Relaxed surfaces of ZnGa2GeN4 (I-42m)

Miller indices refer to the conventional cell with roughly a = 4.6 Å, c = 9.0 Å. A slab's termination, or an adsorbate's site, needn't be the most stable one. Unless it was free, the lattice is the bulk crystal's, which may come from another functional.

A (102) slab (10 Ga, 5 Ge, 20 N and 5 Zn atoms), relaxed in RPBE:
40
Lattice="4.6123 0 0 0 12.9131 0 0 0 20.5021" pbc="T T F"
N 1.194 1.678 6.896
N 0.994 4.897 6.868
N 1.172 11.204 7.034
Zn 0.23 0.018 7.092
N 1.052 7.982 7.07
Ga 0.201 3.209 7.208
Ge 0.162 6.409 7.315
Ga 0.17 9.653 7.291
Ga 2.25 1.578 8.526
Zn 2.264 4.79 8.622
N 3.458 6.462 8.641
N 3.326 9.688 8.574
Ge 2.255 11.279 8.551
N 3.344 12.826 8.597
N 3.463 3.152 8.669
Ga 2.284 8.03 8.662
Ga 4.573 12.861 10.15
N 1.033 1.604 10.197
N 1.197 11.294 10.181
Ge 4.55 3.162 10.251
N 1.033 4.719 10.306
N 1.197 7.942 10.321
Zn 4.592 9.618 10.251
Ga 4.573 6.375 10.353
N 3.463 3.172 11.833
Ga 2.284 11.206 11.84
Zn 2.264 1.533 11.88
N 3.344 6.411 11.905
N 3.326 9.549 11.928
N 3.458 12.775 11.861
Ga 2.25 4.745 11.976
Ge 2.255 7.957 11.951
Ga 0.17 9.583 13.211
Ge 0.162 12.827 13.187
Ga 0.201 3.115 13.294
Zn 0.23 6.306 13.41
N 1.052 11.255 13.432
N 1.172 8.033 13.469
N 0.994 1.426 13.634
N 1.194 4.646 13.606

A (102) slab with H added as an adsorbate (20 Ga, 10 Ge, 1 H, 40 N and 10 Zn atoms), relaxed in RPBE with the first 48 atoms held:
81
Lattice="9.2246 0 0 0 12.9131 0 0 0 20.5021" pbc="T T F"
N 1.194 1.678 5.646
N 5.806 1.678 5.646
N 0.994 4.897 5.618
N 5.606 4.897 5.618
Zn 0.23 0.018 5.842
Zn 4.843 0.018 5.842
N 1.052 7.982 5.82
N 5.664 7.982 5.82
N 1.172 11.204 5.784
N 5.784 11.204 5.784
Ga 0.201 3.209 5.958
Ga 4.813 3.209 5.958
Ga 0.17 9.653 6.041
Ga 4.782 9.653 6.041
Ge 0.162 6.409 6.065
Ge 4.775 6.409 6.065
Ga 2.25 1.578 7.276
Ga 6.863 1.578 7.276
N 3.326 9.688 7.324
N 7.939 9.688 7.324
Ge 2.255 11.279 7.301
Ge 6.868 11.279 7.301
N 3.344 12.826 7.347
N 7.956 12.826 7.347
N 3.463 3.152 7.419
N 8.076 3.152 7.419
Zn 2.264 4.79 7.372
Zn 6.876 4.79 7.372
N 3.458 6.462 7.391
N 8.07 6.462 7.391
Ga 2.284 8.03 7.412
Ga 6.897 8.03 7.412
N 1.033 1.604 8.947
N 5.646 1.604 8.947
N 1.197 11.294 8.931
N 5.809 11.294 8.931
Ga 4.573 12.861 8.9
Ga 9.185 12.861 8.9
Ge 4.55 3.162 9.001
Ge 9.162 3.162 9.001
Zn 4.592 9.618 9.001
Zn 9.204 9.618 9.001
N 1.033 4.719 9.056
N 5.646 4.719 9.056
Ga 4.573 6.375 9.103
Ga 9.185 6.375 9.103
N 1.197 7.942 9.071
N 5.809 7.942 9.071
Zn 2.24 1.502 10.647
Zn 6.878 1.493 10.615
N 3.455 3.168 10.594
N 8.065 3.189 10.58
Ga 2.288 4.743 10.625
N 7.937 6.403 10.649
Ga 2.26 11.226 10.606
Ga 6.913 11.224 10.588
N 3.463 12.778 10.611
N 8.093 12.776 10.605
Ga 6.832 4.745 10.718
N 3.336 6.405 10.667
Ge 2.256 7.97 10.7
Ge 6.861 7.979 10.696
N 7.949 9.546 10.687
N 3.322 9.551 10.68
Ge 4.769 12.817 11.946
Ga 0.124 2.989 12.012
Ga 4.829 3.092 12.044
Ga 0.183 9.602 11.983
Ga 4.775 9.593 11.965
Zn 0.122 6.398 12.107
Zn 4.861 6.315 12.162
N 1.178 8.023 12.233
N 5.785 8.037 12.219
N 1.071 11.254 12.196
N 5.671 11.253 12.19
Ge 0.02 12.789 12.15
N 1.073 4.644 12.271
N 1.02 1.406 12.381
N 5.617 1.415 12.389
N 5.8 4.64 12.366
H 1.668 4.598 13.106

A (102) slab with H added as an adsorbate (20 Ga, 10 Ge, 1 H, 40 N and 10 Zn atoms, net moment 1 μB), relaxed in RPBE with the first 48 atoms held:
81
Lattice="9.2246 0 0 0 12.9131 0 0 0 20.5021" pbc="T T F"
N 1.194 1.678 5.646
N 5.806 1.678 5.646
N 0.994 4.897 5.618
N 5.606 4.897 5.618
Zn 0.23 0.018 5.842
Zn 4.843 0.018 5.842
N 1.052 7.982 5.82
N 5.664 7.982 5.82
N 1.172 11.204 5.784
N 5.784 11.204 5.784
Ga 0.201 3.209 5.958
Ga 4.813 3.209 5.958
Ga 0.17 9.653 6.041
Ga 4.782 9.653 6.041
Ge 0.162 6.409 6.065
Ge 4.775 6.409 6.065
Ga 2.25 1.578 7.276
Ga 6.863 1.578 7.276
N 3.326 9.688 7.324
N 7.939 9.688 7.324
Ge 2.255 11.279 7.301
Ge 6.868 11.279 7.301
N 3.344 12.826 7.347
N 7.956 12.826 7.347
N 3.463 3.152 7.419
N 8.076 3.152 7.419
Zn 2.264 4.79 7.372
Zn 6.876 4.79 7.372
N 3.458 6.462 7.391
N 8.07 6.462 7.391
Ga 2.284 8.03 7.412
Ga 6.897 8.03 7.412
N 1.033 1.604 8.947
N 5.646 1.604 8.947
N 1.197 11.294 8.931
N 5.809 11.294 8.931
Ga 4.573 12.861 8.9
Ga 9.185 12.861 8.9
Ge 4.55 3.162 9.001
Ge 9.162 3.162 9.001
Zn 4.592 9.618 9.001
Zn 9.204 9.618 9.001
N 1.033 4.719 9.056
N 5.646 4.719 9.056
Ga 4.573 6.375 9.103
Ga 9.185 6.375 9.103
N 1.197 7.942 9.071
N 5.809 7.942 9.071
Zn 6.896 1.482 10.612
N 3.455 3.169 10.587
N 8.069 3.191 10.58
Ga 2.29 4.743 10.626
N 7.935 6.404 10.645
Ga 2.248 11.234 10.616
Ga 6.928 11.235 10.587
N 3.463 12.778 10.604
N 8.108 12.776 10.598
Zn 2.224 1.496 10.664
Ga 6.836 4.742 10.718
N 3.337 6.407 10.662
Ge 2.257 7.972 10.699
Ge 6.865 7.984 10.696
N 7.952 9.546 10.687
N 3.321 9.552 10.671
Ge 4.774 12.817 11.93
Ga 0.136 2.979 12.012
Ga 4.829 3.089 12.032
Ga 0.195 9.612 11.985
Ga 4.774 9.597 11.952
Zn 0.125 6.398 12.099
Zn 4.866 6.317 12.156
N 1.178 8.02 12.228
N 5.782 8.04 12.214
N 1.076 11.255 12.189
N 5.668 11.252 12.18
Ge 9.197 12.782 12.24
N 1.073 4.648 12.262
N 1.03 1.405 12.368
N 5.614 1.416 12.38
N 5.796 4.64 12.361
H 1.661 4.61 13.102

A (102) slab (20 Ga, 10 Ge, 40 N and 10 Zn atoms), relaxed in RPBE with the first 48 atoms held:
80
Lattice="9.2246 0 0 0 12.9131 0 0 0 20.5021" pbc="T T F"
N 1.194 1.678 5.646
N 5.806 1.678 5.646
N 0.994 4.897 5.618
N 5.606 4.897 5.618
Zn 0.23 0.018 5.842
Zn 4.843 0.018 5.842
N 1.052 7.982 5.82
N 5.664 7.982 5.82
N 1.172 11.204 5.784
N 5.784 11.204 5.784
Ga 0.201 3.209 5.958
Ga 4.813 3.209 5.958
Ga 0.17 9.653 6.041
Ga 4.782 9.653 6.041
Ge 0.162 6.409 6.065
Ge 4.775 6.409 6.065
Ga 2.25 1.578 7.276
Ga 6.863 1.578 7.276
N 3.326 9.688 7.324
N 7.939 9.688 7.324
Ge 2.255 11.279 7.301
Ge 6.868 11.279 7.301
N 3.344 12.826 7.347
N 7.956 12.826 7.347
N 3.463 3.152 7.419
N 8.076 3.152 7.419
Zn 2.264 4.79 7.372
Zn 6.876 4.79 7.372
N 3.458 6.462 7.391
N 8.07 6.462 7.391
Ga 2.284 8.03 7.412
Ga 6.897 8.03 7.412
N 1.033 1.604 8.947
N 5.646 1.604 8.947
N 1.197 11.294 8.931
N 5.809 11.294 8.931
Ga 4.573 12.861 8.9
Ga 9.185 12.861 8.9
Ge 4.55 3.162 9.001
Ge 9.162 3.162 9.001
Zn 4.592 9.618 9.001
Zn 9.204 9.618 9.001
N 1.033 4.719 9.056
N 5.646 4.719 9.056
Ga 4.573 6.375 9.103
Ga 9.185 6.375 9.103
N 1.197 7.942 9.071
N 5.809 7.942 9.071
Zn 2.264 1.534 10.63
Zn 6.876 1.533 10.63
N 3.463 3.171 10.584
N 8.076 3.172 10.584
Ga 2.285 11.206 10.59
Ga 6.897 11.207 10.591
N 3.458 12.775 10.612
N 8.07 12.775 10.611
Ga 2.25 4.745 10.727
Ga 6.862 4.745 10.727
N 3.344 6.411 10.655
N 7.956 6.41 10.655
Ge 2.256 7.958 10.7
Ge 6.868 7.957 10.701
N 3.327 9.549 10.678
N 7.939 9.549 10.678
Ge 0.163 12.828 11.937
Ge 4.775 12.827 11.937
Ga 0.2 3.115 12.045
Ga 4.813 3.116 12.044
Ga 0.17 9.584 11.961
Ga 4.782 9.583 11.962
Zn 0.231 6.306 12.161
Zn 4.842 6.306 12.161
N 1.172 8.033 12.218
N 5.785 8.033 12.219
N 1.052 11.255 12.183
N 5.664 11.255 12.182
N 0.994 1.426 12.386
N 5.605 1.427 12.384
N 1.195 4.646 12.358
N 5.806 4.646 12.357

A (110) slab (8 Ga, 4 Ge, 16 N and 4 Zn atoms), relaxed in r2SCAN+rVV10 with the first 16 atoms held:
32
Lattice="5.4552 0 0 -1.7199 5.177 0 0 0 25.2129" pbc="T T F"
Zn 0 0 10.162
N 1.891 0.728 10.162
Ge 1.868 2.589 10.162
N 3.641 3.153 10.162
N 0.969 3.237 11.657
Ga 2.728 0 11.758
Ga -0.86 2.589 11.758
N 4.557 0.648 11.859
Ge 0 0 13.354
N 1.773 0.564 13.354
Zn 1.868 2.589 13.354
N 3.759 3.316 13.354
N 4.557 0.648 14.849
Ga 2.728 0 14.95
Ga -0.86 2.589 14.95
N 0.969 3.237 15.051
N 1.776 0.59 6.953
N 3.736 3.306 6.953
Zn 2.024 2.476 7.114
Ge -1.534 5.043 7.199
N 4.527 0.67 8.424
Ga -0.852 2.592 8.526
Ga 1.007 5.168 8.526
N 0.96 3.243 8.665
Zn 5.451 0.003 16.635
N 1.868 0.728 16.56
Ge 1.87 2.587 16.572
N 3.634 3.174 16.56
Ga -0.717 2.421 17.96
Ga 1.212 5.094 17.96
N 0.96 3.244 18.05
N 4.551 0.652 18.355

A (102) slab (14 Ga, 7 Ge, 28 N and 7 Zn atoms), relaxed in r2SCAN+rVV10:
56
Lattice="4.5141 0 0 0 12.6409 0 0 0 23.5216" pbc="T T F"
N 1.192 1.63 6.914
N 0.989 4.782 6.888
Zn 0.205 0.023 7.133
N 1.033 7.827 7.063
N 1.16 10.985 7.051
Ga 0.202 3.123 7.198
Ge 0.17 6.278 7.274
Ga 0.169 9.47 7.274
Ga 2.226 1.536 8.508
N 3.269 9.488 8.543
Ge 2.224 11.052 8.537
N 3.414 3.084 8.643
Zn 2.236 4.68 8.557
N 3.392 6.327 8.577
Ga 2.25 7.873 8.599
N 3.298 12.557 8.606
N 1.041 1.565 10.126
N 1.185 11.052 10.126
Ge 4.481 3.076 10.192
N 1.027 4.621 10.224
Ga 4.487 6.239 10.233
N 1.161 7.779 10.227
Zn 4.494 9.442 10.197
Ga 4.488 12.585 10.159
N 3.431 3.116 11.726
N 3.271 6.272 11.725
Zn 2.22 1.484 11.761
Ga 2.22 4.622 11.768
Ge 2.218 7.805 11.761
N 3.271 9.338 11.796
Ga 2.22 10.988 11.753
N 3.431 12.494 11.796
Zn 4.494 6.168 13.324
N 1.161 7.831 13.295
Ga 4.487 9.371 13.289
N 1.027 10.988 13.298
Ge 4.481 12.534 13.33
N 1.041 1.404 13.395
Ga 4.488 3.025 13.362
N 1.185 4.558 13.396
N 3.298 3.053 14.915
Ga 2.25 7.737 14.923
N 3.392 9.282 14.944
N 3.414 12.526 14.879
Ga 2.226 1.433 15.014
Ge 2.224 4.558 14.985
N 3.269 6.122 14.979
Zn 2.236 10.929 14.965
Ga 0.169 6.14 16.248
Ge 0.17 9.332 16.248
Ga 0.202 12.487 16.324
Zn 0.205 2.946 16.389
N 1.16 4.624 16.47
N 1.033 7.783 16.458
N 1.192 1.339 16.608
N 0.989 10.828 16.633

A (103) slab (20 Ga, 10 Ge, 40 N and 10 Zn atoms), relaxed in r2SCAN+rVV10 with the first 30 atoms held:
80
Lattice="8.3973 0 0 2.4267 8.696 0 0 0 26.2851" pbc="T T F"
N 7.103 1.459 10.945
N 8.317 5.807 10.945
Ga 8.86 2.214 11.291
Ga 10.073 6.562 11.291
N 1.728 0.764 11.559
N 2.941 5.112 11.559
Ge 3.448 1.381 11.908
Ge 4.661 5.729 11.908
N 5.813 4.31 12.257
N 7.027 8.658 12.257
Ga 6.433 0.548 12.525
Ga 7.647 4.896 12.525
N 8.758 3.34 12.871
N 9.971 7.688 12.871
Zn 2.235 4.063 13.143
Zn 3.448 8.411 13.143
N 3.463 2.474 13.414
N 4.677 6.822 13.414
Ga 5.22 3.23 13.76
Ga 6.433 7.578 13.76
N 6.485 1.779 14.028
N 7.698 6.127 14.028
Ge 8.205 2.397 14.377
Ge 9.419 6.745 14.377
N 0.96 0.978 14.726
N 2.173 5.326 14.726
Ga 2.793 1.564 14.994
Ga 4.007 5.912 14.994
N 3.905 0.008 15.34
N 5.118 4.356 15.34
Ge 4.422 7.693 7.255
N 5.896 6.651 7.354
N 4.317 3.065 7.711
N 7.465 1.431 7.881
Ga 6.221 2.832 7.891
N 8.925 5.722 7.937
Ga 7.637 7.061 7.851
Zn 2.386 6.2 8.086
Zn 0.886 1.91 8.313
N 2.268 0.495 8.403
N 3.845 4.343 8.445
Ga 3.973 1.365 8.771
Ga 5.344 5.483 8.822
N 7.707 8.561 9.026
N 6.672 4.163 9.159
Ge 7.048 0.401 9.359
Ge 8.397 4.74 9.395
N 2.256 7.641 9.719
N 1.103 3.284 9.757
Ga 2.937 3.84 10.071
Ga 4.076 8.236 10.071
N 5.186 6.676 10.387
N 4.018 2.307 10.466
Zn 5.894 3.05 10.71
Zn 7.076 7.413 10.672
Zn 5.789 0.751 15.617
Zn 6.991 5.072 15.57
N 8.223 3.474 15.82
N 9.429 7.823 15.903
Ga 1.544 4.24 16.238
Ga 2.773 8.596 16.203
N 2.871 2.833 16.541
N 4.014 7.14 16.542
Ge 4.598 3.472 16.929
Ge 5.747 7.797 16.89
N 6.904 6.41 17.12
N 5.831 2.082 17.267
Ga 7.717 2.663 17.508
Ga 8.729 6.84 17.481
N 0.321 1.032 17.865
Zn 2.202 1.587 17.932
N 9.369 5.083 17.875
Zn 3.465 6.038 18.237
N 3.441 0.197 18.358
Ga 5.217 0.704 18.427
N 4.723 4.573 18.409
Ga 6.543 5.072 18.406
N 8.284 4.261 18.575
N 8.897 8.134 18.937
Ge 10.691 8.285 19.02

A (103) slab (20 Ga, 10 Ge, 40 N and 10 Zn atoms), relaxed in r2SCAN+rVV10:
80
Lattice="4.5141 0 0 0 16.1765 0 0 0 26.2851" pbc="T T F"
Ge 0.318 2.199 7.088
N 1.025 3.872 7.335
Ga 0.253 5.484 7.837
N 2.601 11.317 7.783
N 1.239 7.053 7.909
Ga 2.285 13.226 7.918
N 3.245 14.846 7.869
Zn 2.328 0.367 8.159
Zn 0.446 8.765 8.243
N 3.42 2.064 8.376
N 1.458 10.548 8.534
Ga 2.316 3.611 8.751
Ga 4.348 11.589 8.906
N 3.33 5.247 9.065
N 0.842 13.236 9.134
Ge 4.378 14.774 9.324
Ge 2.329 6.803 9.366
N 0.971 0.097 9.655
N 3.417 8.308 9.71
Ga 4.497 1.733 10.009
Ga 2.294 9.856 10.159
N 1.208 3.221 10.361
N 3.437 11.311 10.577
Zn 0.044 4.854 10.683
Zn 2.183 12.91 10.733
N 1.269 6.479 10.921
N 3.393 14.531 10.911
Ga 2.2 16.018 11.189
Ga 0.028 7.933 11.286
N 3.288 1.446 11.498
N 1.06 9.534 11.622
Ge 2.259 2.95 11.88
Ge 4.511 11.019 12.022
N 3.335 4.438 12.245
N 1.031 12.525 12.315
Ga 2.276 6.053 12.519
Ga 4.479 14.14 12.47
N 1.169 15.642 12.775
N 3.476 7.537 12.878
Zn 4.51 1.079 13.078
Zn 2.253 9.13 13.207
N 1.219 2.672 13.407
N 3.427 10.743 13.51
Ga 0.019 4.156 13.766
Ga 2.222 12.245 13.816
N 1.078 5.771 14.04
N 3.288 13.861 13.97
Ge 2.254 15.367 14.263
Ge 0.002 7.259 14.405
N 3.317 0.675 14.663
N 1.031 8.762 14.788
Ga 2.285 2.276 14.999
Ga 4.457 10.367 15.096
N 3.526 3.73 15.364
N 1.136 11.855 15.374
Zn 2.301 5.355 15.602
Zn 4.44 13.475 15.552
N 1.18 15.075 15.709
N 3.465 6.988 15.925
Ga 0.037 0.353 16.126
Ga 2.24 8.476 16.276
N 1.16 1.901 16.575
N 3.228 10.112 16.63
Ge 0.072 3.406 16.919
Ge 2.121 11.612 16.961
N 1.073 4.962 17.22
N 3.099 13.149 17.151
Ga 2.091 14.796 17.379
Ga 0.059 6.598 17.534
N 3.715 15.837 17.752
N 1.163 8.145 17.909
Zn 2.703 1.444 18.042
Zn 0.071 9.842 18.127
N 3.496 3.156 18.376
Ga 2.51 4.725 18.448
N 0.988 11.539 18.416
Ga 0.028 13.16 18.368
N 0.344 15.068 18.502
N 3.282 6.337 18.95
Ge 2.575 8.01 19.197

A (110) slab (12 Ga, 6 Ge, 24 N and 6 Zn atoms), relaxed in r2SCAN+rVV10 with the first 16 atoms held:
48
Lattice="5.4552 0 0 -1.7199 5.177 0 0 0 31.5968" pbc="T T F"
Ge 0 0 13.354
N 1.773 0.564 13.354
Zn 1.868 2.589 13.354
N 3.759 3.316 13.354
N 4.557 0.648 14.849
Ga 2.728 0 14.95
Ga -0.86 2.589 14.95
N 0.969 3.237 15.051
Zn 0 0 16.546
N 1.891 0.728 16.546
Ge 1.868 2.589 16.546
N 3.641 3.153 16.546
N 0.969 3.237 18.041
Ga 2.728 0 18.142
Ga -0.86 2.589 18.142
N 4.557 0.648 18.243
N 1.78 0.587 6.954
N 3.74 3.302 6.954
Zn 2.027 2.474 7.119
Ge -1.529 5.039 7.205
N 4.534 0.665 8.431
Ga -0.847 2.587 8.525
Ga 1.013 5.165 8.525
N 0.963 3.241 8.67
N 1.894 0.725 10.157
Ge 1.869 2.588 10.168
N 3.644 3.151 10.157
Zn -1.712 5.171 10.182
N 0.968 3.237 11.661
Ga 2.724 0 11.754
Ga -0.861 2.592 11.754
N 4.555 0.65 11.856
Ge 5.45 0.004 19.748
N 1.77 0.563 19.737
Zn 1.87 2.587 19.737
N 3.759 3.32 19.737
N 4.556 0.649 21.248
Ga -0.852 2.592 21.32
Ga 1.007 5.169 21.32
N 0.983 3.227 21.433
N 1.874 0.72 22.938
N 3.643 3.171 22.938
Ge 1.881 2.579 22.954
Zn -1.718 5.176 23.026
Ga -0.708 2.417 24.337
Ga 1.219 5.087 24.337
N 0.97 3.236 24.43
N 4.553 0.651 24.739

A (102) slab (22 Ga, 11 Ge, 44 N and 11 Zn atoms), relaxed in r2SCAN+rVV10 with the first 28 atoms held:
88
Lattice="4.5141 0 0 0 12.6409 0 0 0 29.8407" pbc="T T F"
N 3.314 9.335 11.812
N 3.457 12.493 11.809
Ga 0 3.033 13.341
Zn 0 6.193 13.341
N 1.2 7.825 13.292
Ga 0 9.353 13.341
N 1.057 10.983 13.289
Ge 0 12.513 13.341
N 1.057 1.403 13.392
N 1.2 4.56 13.389
Ga 2.257 1.421 14.92
N 3.314 3.05 14.869
Ge 2.257 4.581 14.92
Ga 2.257 7.741 14.92
Zn 2.257 10.901 14.92
N 3.457 12.534 14.872
N 3.314 6.111 14.972
N 3.457 9.269 14.969
N 1.057 7.759 16.449
N 1.2 1.336 16.549
Zn 0 2.969 16.5
N 1.2 4.601 16.452
Ga 0 6.129 16.5
Ge 0 9.289 16.5
Ga 0 12.45 16.5
N 1.057 10.82 16.552
N 3.457 9.31 18.031
N 3.314 12.467 18.029
N 1.218 1.627 6.913
N 1.017 4.782 6.884
Zn 0.231 0.021 7.136
N 1.063 7.827 7.063
N 1.189 10.986 7.053
Ga 0.231 3.122 7.191
Ge 0.199 6.279 7.27
Ga 0.197 9.471 7.277
Ga 2.253 1.534 8.505
Zn 2.265 4.681 8.55
N 3.3 9.488 8.547
Ge 2.252 11.05 8.54
N 3.44 3.083 8.636
N 3.422 6.327 8.573
Ga 2.279 7.874 8.6
N 3.326 12.557 8.612
N 1.065 1.564 10.128
N 1.216 11.052 10.129
Ge 4.508 3.076 10.183
N 1.053 4.621 10.221
Ga 0.003 6.244 10.232
N 1.194 7.78 10.227
Zn 0.01 9.441 10.211
Ga 0 12.579 10.167
Zn 2.251 1.479 11.747
N 3.454 3.116 11.715
N 3.3 6.271 11.72
Ga 2.25 4.631 11.755
Ge 2.253 7.81 11.763
Ga 2.255 10.975 11.754
Ge 2.253 1.352 18.078
N 3.3 2.89 18.121
Ga 2.25 4.53 18.086
N 3.454 6.045 18.126
Zn 2.251 7.683 18.094
Ga 2.255 10.828 18.087
N 1.194 1.382 19.614
Ga 0.003 2.918 19.609
N 1.053 4.541 19.62
Zn 0.01 12.362 19.63
Ge 4.508 6.085 19.658
N 1.065 7.598 19.713
Ga 0 9.223 19.673
N 1.216 10.751 19.712
Ga 2.279 1.288 21.241
N 3.44 6.078 21.205
N 3.326 9.246 21.229
N 3.422 2.835 21.268
Zn 2.265 4.481 21.291
Ga 2.253 7.628 21.336
Ge 2.252 10.752 21.301
N 3.3 12.314 21.294
Ge 0.199 2.883 22.57
Ga 0.231 6.04 22.649
Ga 0.197 12.332 22.564
Zn 0.231 9.141 22.705
N 1.063 1.334 22.778
N 1.189 10.817 22.788
N 1.218 7.535 22.928
N 1.017 4.38 22.957
